Relaxed structures from a DFT study of GaAs (F-43m); in uniaxial strain normal to (111)

They can include metastable forms, forms that only their symmetry keeps from distorting, and reference structures, such as a clean host or a free molecule. Many lattices were held, and may come from another functional.

The crystal (GaAs), relaxed in r2SCAN with its uniaxial tensile strain held at 1.2% and no other strain:
{"group": "R3m", "cell": {"a": 4.009, "c": 9.939}, "sites": [["As", "3a", 0, 0, 0.2495], ["Ga", "3a", 0, 0, 0.0005]]}

The crystal (GaAs), relaxed in r2SCAN with its uniaxial tensile strain held at 3% and no other strain:
{"group": "R3m", "cell": {"a": 4.009, "c": 10.115}, "sites": [["As", "3a", 0, 0, 0.2489], ["Ga", "3a", 0, 0, 0.0011]]}

The crystal (GaAs), relaxed in r2SCAN with its uniaxial tensile strain held at 6% and no other strain:
{"group": "R3m", "cell": {"a": 4.009, "c": 10.41}, "sites": [["As", "3a", 0, 0, 0.2483], ["Ga", "3a", 0, 0, 0.0017]]}

The crystal (GaAs), relaxed in r2SCAN with its uniaxial tensile strain held at 9% and no other strain:
{"group": "R3m", "cell": {"a": 4.009, "c": 10.705}, "sites": [["As", "3a", 0, 0, 0.2482], ["Ga", "3a", 0, 0, 0.0018]]}

The crystal (GaAs), relaxed in r2SCAN with its uniaxial tensile strain held at 12% and no other strain:
{"group": "R3m", "cell": {"a": 4.009, "c": 10.999}, "sites": [["As", "3a", 0, 0, 0.2488], ["Ga", "3a", 0, 0, 0.0012]]}

The crystal (GaAs), relaxed in r2SCAN with its uniaxial tensile strain held at 18% and no other strain:
{"group": "R3m", "cell": {"a": 4.009, "c": 11.588}, "sites": [["As", "3a", 0, 0, 0.2527], ["Ga", "3a", 0, 0, 0.9973]]}

The crystal (GaAs), relaxed in r2SCAN with its uniaxial tensile strain held at 16.5% and no other strain:
{"group": "R3m", "cell": {"a": 4.009, "c": 11.441}, "sites": [["As", "3a", 0, 0, 0.2514], ["Ga", "3a", 0, 0, 0.9986]]}

The crystal (GaAs), relaxed in r2SCAN with its uniaxial tensile strain held at 15% and no other strain:
{"group": "R3m", "cell": {"a": 4.009, "c": 11.294}, "sites": [["As", "3a", 0, 0, 0.2504], ["Ga", "3a", 0, 0, 0.9996]]}

The crystal (GaAs), relaxed in PBEsol with its uniaxial tensile strain held at 1.2% and no other strain:
{"group": "R3m", "cell": {"a": 4.003, "c": 9.924}, "sites": [["As", "3a", 0, 0, 0.7505], ["Ga", "3a", 0, 0, 0.9995]]}

The crystal (GaAs), relaxed in PBEsol with its uniaxial tensile strain held at 3% and no other strain:
{"group": "R3m", "cell": {"a": 4.003, "c": 10.1}, "sites": [["As", "3a", 0, 0, 0.7512], ["Ga", "3a", 0, 0, 0.9988]]}

The crystal (GaAs), relaxed in PBEsol with its uniaxial tensile strain held at 6% and no other strain:
{"group": "R3m", "cell": {"a": 4.003, "c": 10.395}, "sites": [["As", "3a", 0, 0, 0.7519], ["Ga", "3a", 0, 0, 0.9981]]}

The crystal (GaAs), relaxed in PBEsol with its uniaxial tensile strain held at 9% and no other strain:
{"group": "R3m", "cell": {"a": 4.003, "c": 10.689}, "sites": [["As", "3a", 0, 0, 0.7521], ["Ga", "3a", 0, 0, 0.9979]]}

The crystal (GaAs), relaxed in PBEsol with its uniaxial tensile strain held at 12% and no other strain:
{"group": "R3m", "cell": {"a": 4.003, "c": 10.983}, "sites": [["As", "3a", 0, 0, 0.7517], ["Ga", "3a", 0, 0, 0.9983]]}

The crystal (GaAs), relaxed in PBEsol with its uniaxial tensile strain held at 18% and no other strain:
{"group": "R3m", "cell": {"a": 4.003, "c": 11.571}, "sites": [["As", "3a", 0, 0, 0.7484], ["Ga", "3a", 0, 0, 0.0016]]}

The crystal (GaAs), relaxed in PBEsol with its uniaxial tensile strain held at 15% and no other strain:
{"group": "R3m", "cell": {"a": 4.003, "c": 11.277}, "sites": [["As", "3a", 0, 0, 0.7504], ["Ga", "3a", 0, 0, 0.9996]]}

The crystal (GaAs), relaxed in RPBE with its uniaxial tensile strain held at 1.2% and no other strain:
{"group": "R3m", "cell": {"a": 4.105, "c": 10.176}, "sites": [["As", "3a", 0, 0, 0.2496], ["Ga", "3a", 0, 0, 0.0004]]}

The crystal (GaAs), relaxed in RPBE with its uniaxial tensile strain held at 3% and no other strain:
{"group": "R3m", "cell": {"a": 4.105, "c": 10.357}, "sites": [["As", "3a", 0, 0, 0.249], ["Ga", "3a", 0, 0, 0.001]]}

The crystal (GaAs), relaxed in RPBE with its uniaxial tensile strain held at 6% and no other strain:
{"group": "R3m", "cell": {"a": 4.105, "c": 10.658}, "sites": [["As", "3a", 0, 0, 0.2485], ["Ga", "3a", 0, 0, 0.0015]]}

The crystal (GaAs), relaxed in RPBE with its uniaxial tensile strain held at 9% and no other strain:
{"group": "R3m", "cell": {"a": 4.105, "c": 10.96}, "sites": [["As", "3a", 0, 0, 0.2486], ["Ga", "3a", 0, 0, 0.0014]]}

The crystal (GaAs), relaxed in RPBE with its uniaxial tensile strain held at 12% and no other strain:
{"group": "R3m", "cell": {"a": 4.105, "c": 11.262}, "sites": [["As", "3a", 0, 0, 0.2494], ["Ga", "3a", 0, 0, 0.0006]]}

The crystal (GaAs), relaxed in RPBE with its uniaxial tensile strain held at 15% and no other strain:
{"group": "R3m", "cell": {"a": 4.105, "c": 11.563}, "sites": [["As", "3a", 0, 0, 0.2511], ["Ga", "3a", 0, 0, 0.9989]]}

The crystal (GaAs), relaxed in RPBE with its uniaxial tensile strain held at 18% and no other strain:
{"group": "R3m", "cell": {"a": 4.105, "c": 11.865}, "sites": [["As", "3a", 0, 0, 0.2539], ["Ga", "3a", 0, 0, 0.9961]]}

The crystal (GaAs), relaxed in RPBE with its uniaxial tensile strain held at 16.5% and no other strain:
{"group": "R3m", "cell": {"a": 4.105, "c": 11.714}, "sites": [["As", "3a", 0, 0, 0.2526], ["Ga", "3a", 0, 0, 0.9974]]}

The crystal (GaAs), relaxed in RPBE with its uniaxial tensile strain held at 15.75% and no other strain:
{"group": "R3m", "cell": {"a": 4.105, "c": 11.639}, "sites": [["As", "3a", 0, 0, 0.2519], ["Ga", "3a", 0, 0, 0.9981]]}

The crystal (GaAs), relaxed in RPBE with its uniaxial tensile strain held at 13.8% and no other strain:
{"group": "R3m", "cell": {"a": 4.105, "c": 11.443}, "sites": [["As", "3a", 0, 0, 0.2505], ["Ga", "3a", 0, 0, 0.9995]]}
